Relaxed structures: Fd-3m YNi2(111) on Pa-3 RuTe2(111)

3 cells of YNi2(111) on 1 of RuTe2(111), with [1-21] along [10-1]; the film is strained by +4.3% and +4.3% in the plane and −3.0% along its normal. The learned potential PET-MAD placed the film on the substrate, for up to three pairs of terminations. DFT then relaxed up to 6 Å on each side of the interface, with the rest of the substrate held and the rest of the film rigid, and the same atoms of each slab alone.

The interface (36 Ni, 24 Ru, 48 Te and 18 Y atoms), relaxed in r2SCAN+rVV10:
126
Lattice="9.0749 0 0 -4.5375 7.8591 0 0 0 48" pbc="T T F"
Te 2.748 0.969 7.385
Te 6.856 1.879 7.39
Te 4.003 4.989 7.395
Te 0.001 5.24 8.097
Ru 4.535 2.616 8.605
Ru 0.043 2.588 8.689
Ru -2.313 6.524 8.688
Ru 2.272 6.61 8.687
Te -4.535 7.857 9.122
Te 5.633 0.664 9.998
Te 2.293 2.647 9.99
Te 5.686 4.546 9.991
Te -1.074 3.244 10.906
Te 2.266 5.306 10.901
Te -1.191 7.167 10.906
Te 0 0.002 11.91
Ru 2.269 1.31 12.303
Ru 6.806 1.31 12.303
Ru 0 5.239 12.303
Ru 4.537 5.239 12.303
Te 4.537 2.62 12.746
Te 1.151 3.284 13.686
Te -2.269 5.22 13.686
Te 1.118 7.214 13.686
Te 2.269 0.019 14.626
Te 7.924 1.955 14.626
Te 3.42 5.885 14.626
Te 4.537 2.62 15.565
Ru 0 0 16.008
Ru 4.537 0 16.008
Ru -2.269 3.93 16.008
Ru 2.269 3.93 16.008
Te 0 5.239 16.451
Te 1.118 1.974 17.391
Te -3.386 5.904 17.391
Te 2.269 7.84 17.391
Te 3.42 0.645 18.331
Te 6.806 2.639 18.331
Te 3.386 4.575 18.331
Te 0 5.239 19.27
Ru 0 2.62 19.713
Ru 4.537 2.62 19.713
Ru -2.269 6.549 19.713
Ru 2.269 6.549 19.713
Te 0 0 20.156
Te 5.688 0.665 21.096
Te 2.269 2.6 21.096
Te 5.655 4.594 21.096
Te -1.118 3.265 22.035
Te 2.269 5.259 22.035
Te -1.151 7.195 22.035
Te 0 0 22.975
Ru 2.266 1.308 23.431
Ru 6.811 1.302 23.415
Ru 0.002 5.24 23.411
Ru 4.55 5.239 23.425
Te 4.548 2.61 23.876
Te 1.133 3.271 24.747
Te -2.26 5.231 24.781
Te 1.127 7.221 24.775
Te 7.897 1.929 25.747
Te 2.266 0.026 25.798
Te 3.447 5.866 25.763
Te 4.563 2.591 26.863
Ru 2.327 3.847 27.005
Ru 6.796 3.902 27.077
Ru 0.02 7.806 27.112
Ru 4.51 7.833 27.191
Te 0.065 5.22 27.426
Te 1.02 2.041 28.577
Te 6.715 0.483 28.726
Te -3.182 6.033 28.733
Y 2.842 5.35 29.182
Ni 4.975 3.643 29.285
Y 3.636 1.095 29.544
Ni 0.358 6.436 29.525
Y -1.278 3.645 29.692
Ni 4.311 7.687 29.858
Ni 1.187 2.397 31.236
Ni 3.41 3.606 31.295
Ni 1.079 4.95 31.346
Ni 5.695 4.999 31.259
Ni 1.115 7.732 31.341
Ni 7.791 1.215 31.408
Ni 5.628 2.418 31.366
Ni -1.098 6.268 31.398
Ni -3.125 7.583 31.437
Y 3.424 6.327 32.387
Y 3.434 1.081 32.778
Y -1.121 3.69 32.822
Ni 6.394 1.104 33.326
Ni 1.889 3.631 33.253
Ni -2.626 6.245 33.315
Y 0.374 1.015 33.667
Y 4.89 3.769 33.688
Y 0.467 6.321 33.697
Ni 4.916 1.049 35.237
Ni 2.648 2.363 35.233
Ni 7.187 2.359 35.229
Ni 0.378 3.668 35.237
Ni -1.89 4.983 35.233
Ni 2.65 4.978 35.229
Ni 4.916 6.288 35.237
Ni -1.888 7.598 35.229
Ni 2.648 7.602 35.233
Y 0.38 1.05 36.771
Y 4.918 3.67 36.771
Y 0.38 6.29 36.771
Ni 3.406 1.051 37.217
Ni -1.132 3.671 37.217
Ni 3.406 6.29 37.217
Y 6.431 1.052 37.612
Y 1.894 3.672 37.612
Y -2.644 6.292 37.612
Ni 1.896 1.058 39.166
Ni -0.373 2.371 39.166
Ni 4.154 2.36 39.165
Ni 6.434 3.677 39.166
Ni -0.384 4.98 39.165
Ni 4.164 4.991 39.166
Ni 1.896 6.297 39.166
Ni -0.374 7.611 39.166
Ni 4.154 7.599 39.165
Y 6.435 1.079 40.616
Y 1.897 3.698 40.616
Y -2.64 6.318 40.616

The strained slab of Fd-3m YNi2(111) alone (36 Ni and 18 Y atoms), relaxed in r2SCAN+rVV10:
54
Lattice="9.0749 0 0 -4.5375 7.8591 0 0 0 25.6" pbc="T T F"
Y 2.155 4.16 6.785
Ni 6.388 0.817 7.367
Y 3.672 0.874 7.625
Y -1.45 3.747 7.598
Ni 0.963 6.341 7.679
Ni 4.622 4.028 7.776
Y 3.721 6.728 8.309
Ni 0.961 4.522 9.146
Ni 7.746 1.41 9.227
Ni 0.972 2.094 9.175
Ni 3.06 3.214 9.179
Ni 6.057 5.215 9.175
Ni 5.588 2.466 9.254
Ni -0.866 6.265 9.28
Ni -2.911 7.61 9.277
Ni 5.673 0.063 9.38
Y 3.482 1.005 10.904
Y -1.167 3.671 10.865
Ni 1.753 3.4 11.197
Ni -2.425 6.279 11.249
Ni 6.398 1.203 11.303
Y 4.571 4.241 11.322
Y 1.029 6.205 11.435
Y 0.156 0.598 11.482
Ni 4.95 1.031 13.202
Ni 2.683 2.345 13.198
Ni 7.222 2.341 13.195
Ni 0.413 3.651 13.202
Ni -1.855 4.965 13.198
Ni 2.685 4.96 13.195
Ni 4.95 6.27 13.202
Ni -1.853 7.58 13.195
Ni 2.683 7.584 13.198
Y 0.415 1.032 14.736
Y 4.953 3.652 14.736
Y 0.415 6.272 14.736
Ni 3.441 1.033 15.182
Ni -1.097 3.653 15.182
Ni 3.441 6.272 15.182
Y 6.466 1.034 15.577
Y 1.929 3.654 15.577
Y -2.609 6.274 15.577
Ni 1.931 1.04 17.132
Ni 4.189 2.342 17.131
Ni -0.339 2.353 17.131
Ni 6.469 3.659 17.132
Ni -0.349 4.962 17.131
Ni 4.199 4.973 17.131
Ni 1.931 6.279 17.132
Ni -0.339 7.593 17.131
Ni 4.189 7.581 17.131
Y 6.47 1.061 18.581
Y 1.932 3.68 18.581
Y -2.605 6.3 18.581

The interface (36 Ni, 24 Ru, 48 Te and 18 Y atoms), relaxed in r2SCAN+rVV10:
126
Lattice="9.0749 0 0 -4.5375 7.8591 0 0 0 48" pbc="T T F"
Te 5.974 0.537 7.055
Te 3.188 0.649 7.486
Te 3.909 4.908 7.685
Te -0.008 5.193 8.457
Ru 4.409 2.576 8.946
Ru 2.209 6.644 8.924
Ru -2.262 6.506 8.983
Ru 0.085 2.693 9.11
Te 0.005 0.081 9.287
Te 2.282 2.634 10.332
Te 5.649 4.543 10.284
Te 5.65 0.698 10.351
Te 2.275 5.318 11.235
Te -1.184 7.161 11.226
Te -1.097 3.257 11.281
Te 4.536 7.851 12.166
Ru 2.269 1.31 12.633
Ru 6.806 1.31 12.633
Ru 0 5.239 12.633
Ru 4.537 5.239 12.633
Te 4.537 2.62 13.076
Te 1.151 3.284 14.016
Te -2.269 5.22 14.016
Te 1.118 7.214 14.016
Te 2.269 0.019 14.955
Te 7.924 1.955 14.955
Te 3.42 5.885 14.955
Te 4.537 2.62 15.895
Ru 0 0 16.338
Ru 4.537 0 16.338
Ru -2.269 3.93 16.338
Ru 2.269 3.93 16.338
Te 0 5.239 16.781
Te 1.118 1.974 17.72
Te -3.386 5.904 17.72
Te 2.269 7.84 17.72
Te 3.42 0.645 18.66
Te 6.806 2.639 18.66
Te 3.386 4.575 18.66
Te 0 5.239 19.6
Ru 0 2.62 20.043
Ru 4.537 2.62 20.043
Ru -2.269 6.549 20.043
Ru 2.269 6.549 20.043
Te 0 0 20.485
Te 5.688 0.665 21.425
Te 2.269 2.6 21.425
Te 5.655 4.594 21.425
Te -1.118 3.265 22.365
Te 2.269 5.259 22.365
Te -1.151 7.195 22.365
Te 0 0 23.305
Ru 6.811 1.302 23.745
Ru 0.002 5.24 23.741
Ru 2.266 1.308 23.761
Ru 4.55 5.239 23.755
Te 4.549 2.61 24.206
Te 1.133 3.271 25.077
Te -2.259 5.231 25.111
Te 1.127 7.221 25.105
Te 2.266 0.026 26.127
Te 7.897 1.928 26.077
Te 3.448 5.866 26.093
Te 4.564 2.591 27.193
Ru 2.327 3.846 27.334
Ru 6.797 3.902 27.407
Ru 0.021 7.806 27.442
Ru 4.511 7.833 27.521
Te 0.067 5.22 27.755
Te 1.023 2.039 28.908
Te 6.717 0.482 29.055
Te -3.179 6.033 29.062
Y 2.843 5.347 29.513
Ni 4.981 3.642 29.616
Y 3.64 1.096 29.875
Ni 0.361 6.436 29.855
Y -1.275 3.645 30.022
Ni 4.311 7.679 30.188
Ni 1.192 2.399 31.566
Ni 3.416 3.607 31.625
Ni 5.699 5.002 31.588
Ni 7.799 1.215 31.739
Ni 5.634 2.42 31.696
Ni 1.082 4.952 31.676
Ni -1.095 6.271 31.727
Ni 1.121 7.734 31.671
Ni -3.124 7.588 31.767
Y 3.428 6.328 32.718
Y 3.439 1.083 33.108
Y -1.116 3.693 33.151
Ni 1.894 3.634 33.583
Ni -2.622 6.248 33.644
Ni 6.399 1.106 33.655
Y 0.379 1.017 33.998
Y 4.896 3.77 34.018
Y 0.471 6.323 34.027
Ni 4.921 1.051 35.566
Ni 2.653 2.365 35.563
Ni 7.192 2.361 35.559
Ni 0.383 3.671 35.566
Ni -1.885 4.985 35.563
Ni 2.655 4.981 35.559
Ni 4.921 6.291 35.566
Ni -1.883 7.601 35.559
Ni 2.653 7.605 35.563
Y 0.385 1.053 37.101
Y 4.923 3.673 37.101
Y 0.385 6.292 37.101
Ni 3.411 1.053 37.547
Ni -1.127 3.673 37.547
Ni 3.411 6.293 37.547
Y 6.436 1.055 37.942
Y 1.899 3.675 37.942
Y -2.639 6.294 37.942
Ni 1.901 1.06 39.496
Ni -0.368 2.374 39.496
Ni 4.159 2.362 39.495
Ni 6.439 3.68 39.496
Ni -0.379 4.982 39.495
Ni 4.169 4.993 39.496
Ni 1.901 6.299 39.496
Ni -0.369 7.613 39.496
Ni 4.159 7.602 39.495
Y 6.44 1.081 40.945
Y 1.902 3.701 40.945
Y -2.635 6.321 40.945

The interface (36 Ni, 24 Ru, 48 Te and 18 Y atoms), relaxed in r2SCAN+rVV10:
126
Lattice="9.0749 0 0 -4.5375 7.8591 0 0 0 48" pbc="T T F"
Te 5.974 0.537 7.148
Te 3.188 0.649 7.58
Te 3.909 4.908 7.779
Te -0.008 5.193 8.551
Ru 4.409 2.576 9.04
Ru 2.209 6.644 9.018
Ru -2.262 6.506 9.077
Ru 0.085 2.693 9.203
Te 0.005 0.081 9.38
Te 5.65 0.698 10.444
Te 2.282 2.634 10.425
Te 5.649 4.543 10.377
Te 2.275 5.318 11.329
Te -1.184 7.161 11.319
Te -1.097 3.257 11.375
Te 4.536 7.851 12.26
Ru 2.269 1.31 12.727
Ru 6.806 1.31 12.727
Ru 0 5.239 12.727
Ru 4.537 5.239 12.727
Te 4.537 2.62 13.169
Te 1.151 3.284 14.109
Te -2.269 5.22 14.109
Te 1.118 7.214 14.109
Te 2.269 0.019 15.049
Te 7.924 1.955 15.049
Te 3.42 5.885 15.049
Te 4.537 2.62 15.989
Ru 0 0 16.432
Ru 4.537 0 16.432
Ru -2.269 3.93 16.432
Ru 2.269 3.93 16.432
Te 0 5.239 16.874
Te 1.118 1.974 17.814
Te -3.386 5.904 17.814
Te 2.269 7.84 17.814
Te 3.42 0.645 18.754
Te 6.806 2.639 18.754
Te 3.386 4.575 18.754
Te 0 5.239 19.694
Ru 0 2.62 20.136
Ru 4.537 2.62 20.136
Ru -2.269 6.549 20.136
Ru 2.269 6.549 20.136
Te 0 0 20.579
Te 5.688 0.665 21.519
Te 2.269 2.6 21.519
Te 5.655 4.594 21.519
Te -1.118 3.265 22.459
Te 2.269 5.259 22.459
Te -1.151 7.195 22.459
Te 0 0 23.399
Ru 2.272 1.324 23.849
Ru 6.823 1.308 23.842
Ru 0.015 5.23 23.845
Ru 4.554 5.234 23.855
Te 4.547 2.626 24.301
Te 1.161 7.189 25.143
Te -2.262 5.189 25.24
Te 1.181 3.313 25.26
Te 2.277 0.026 26.142
Te -1.128 1.96 26.185
Te 3.454 5.892 26.172
Te 4.52 2.635 27.209
Ru 4.575 0.047 27.374
Ru 6.809 3.905 27.512
Ru 2.276 3.997 27.534
Ru 0.067 0.007 27.613
Te -0.05 5.281 28.051
Te 6.79 0.09 28.842
Te 5.353 5.591 29.04
Te 0.956 2.186 29.073
Y -1.54 7.802 29.324
Y 5.867 2.284 30.685
Y 1.46 5.65 30.728
Y 4.41 7.845 30.952
Ni -0.33 2.787 31.244
Ni 4.221 4.966 31.234
Ni 4.33 0.017 31.604
Y -1.884 5.297 31.581
Y 2.57 2.501 31.678
Ni 7.227 2.72 33.107
Ni 2.707 5.109 33.14
Ni 0.45 1.35 33.231
Ni 4.878 1.521 33.237
Ni 0.453 3.904 33.187
Ni 4.995 3.911 33.183
Ni 0.314 6.314 33.224
Ni 4.983 6.451 33.203
Ni -1.985 7.807 33.158
Y 2.592 7.848 34.013
Y -1.862 5.196 34.75
Y 2.691 2.629 34.788
Ni 5.748 2.634 35.181
Ni 1.2 5.203 35.173
Ni -3.376 7.837 35.156
Y -0.41 2.477 35.579
Y 4.131 5.37 35.581
Y -0.252 7.842 35.557
Ni 1.919 1.267 37.119
Ni 6.458 1.317 37.12
Ni 4.227 2.603 37.121
Ni 1.92 3.937 37.12
Ni 6.457 3.887 37.119
Ni -0.311 5.222 37.121
Ni 1.919 6.507 37.119
Ni -2.617 6.556 37.12
Ni 4.227 7.842 37.121
Y -0.336 2.605 38.619
Y 4.202 5.225 38.619
Y -0.335 7.845 38.619
Ni 2.689 2.603 39.027
Ni -1.849 5.223 39.027
Ni 2.689 7.842 39.027
Y 5.713 2.605 39.945
Y 1.176 5.224 39.945
Y -3.362 7.844 39.945
Ni 3.451 1.28 40.884
Ni 7.988 1.31 40.883
Ni 1.156 2.603 40.883
Ni -1.086 3.9 40.884
Ni 3.451 3.929 40.883
Ni 5.694 5.223 40.883
Ni -1.087 6.549 40.883
Ni 3.451 6.52 40.884
Ni 1.156 7.843 40.883

The strained slab of Fd-3m YNi2(111) alone (36 Ni and 18 Y atoms), relaxed in r2SCAN+rVV10:
54
Lattice="9.0749 0 0 -4.5375 7.8591 0 0 0 25.6" pbc="T T F"
Y 3.835 0.066 6.827
Y 0.644 0.062 8.727
Y 6.433 2.112 8.686
Y 1.898 5.869 8.682
Ni 4.516 0.058 9.143
Ni 0.02 2.748 9.155
Ni 4.553 5.242 9.167
Y 2.995 2.621 9.352
Y -1.527 5.361 9.352
Ni 2.94 0.06 10.963
Ni 0.845 1.436 11.024
Ni 5.163 1.467 11.004
Ni -1.525 2.806 11.007
Ni 5.324 3.926 10.952
Ni 0.777 4.042 10.964
Ni 3.002 5.157 11.003
Ni -3.682 6.54 11.026
Ni 0.627 6.5 11.003
Y 7.523 0.055 11.718
Y 3.004 2.678 12.548
Y -1.534 5.281 12.551
Ni 1.525 0.052 12.972
Ni 6.023 2.669 12.973
Ni 1.493 5.294 12.976
Y 4.659 0.053 13.387
Y -0.089 2.54 13.383
Y 4.447 5.425 13.378
Ni 0.003 0.05 14.924
Ni 2.233 1.335 14.922
Ni 6.772 1.385 14.923
Ni 4.541 2.67 14.924
Ni 2.234 4.004 14.923
Ni 6.771 3.955 14.922
Ni 0.003 5.29 14.924
Ni -2.303 6.624 14.923
Ni 2.233 6.574 14.922
Y 4.516 0.053 16.422
Y -0.022 2.673 16.422
Y 4.516 5.292 16.422
Ni 7.54 0.051 16.83
Ni 3.003 2.67 16.83
Ni -1.535 5.29 16.83
Y 1.49 0.052 17.749
Y 6.027 2.672 17.749
Y 1.49 5.292 17.749
Ni 6.008 0.051 18.686
Ni 3.765 1.348 18.688
Ni -0.773 1.377 18.686
Ni 1.47 2.671 18.686
Ni -0.772 3.967 18.688
Ni 3.765 3.997 18.686
Ni 6.008 5.29 18.686
Ni -0.773 6.617 18.686
Ni 3.765 6.587 18.688
